Relaxed crystal structures

ThMgSn (I4/mmm), relaxed in r2SCAN:
{"group": "I4/mmm", "cell": {"a": 4.469, "c": 16.338}, "sites": [["Th", "4e", 0, 0, 0.3284], ["Mg", "4c", 0, 0.5, 0], ["Sn", "4e", 0, 0, 0.129]]}

LiThSb (I4/mmm), relaxed in r2SCAN:
{"group": "I4/mmm", "cell": {"a": 4.36, "c": 16.458}, "sites": [["Th", "4e", 0, 0, 0.3236], ["Li", "4c", 0, 0.5, 0], ["Sb", "4e", 0, 0, 0.1232]]}

LiThSb (P4/nmm), relaxed in r2SCAN:
{"group": "P4/nmm", "origin": 2, "cell": {"a": 4.32, "c": 8.132}, "sites": [["Th", "2c", 0.25, 0.25, 0.636], ["Li", "2a", 0.75, 0.25, 0], ["Sb", "2c", 0.25, 0.25, 0.2234]]}

ThMgGe (I4/mmm), relaxed in r2SCAN:
{"group": "I4/mmm", "cell": {"a": 4.269, "c": 15.773}, "sites": [["Th", "4e", 0, 0, 0.328], ["Mg", "4c", 0, 0.5, 0], ["Ge", "4e", 0, 0, 0.1299]]}

ThCdGe (I4/mmm), relaxed in r2SCAN:
{"group": "I4/mmm", "cell": {"a": 4.31, "c": 15.801}, "sites": [["Th", "4e", 0, 0, 0.3327], ["Cd", "4c", 0, 0.5, 0], ["Ge", "4e", 0, 0, 0.1405]]}

ThIn2 (P6/mmm), relaxed in PBE:
{"group": "P6/mmm", "cell": {"a": 5.096, "c": 3.63}, "sites": [["Th", "1a", 0, 0, 0], ["In", "2d", "1/3", "2/3", 0.5]]}
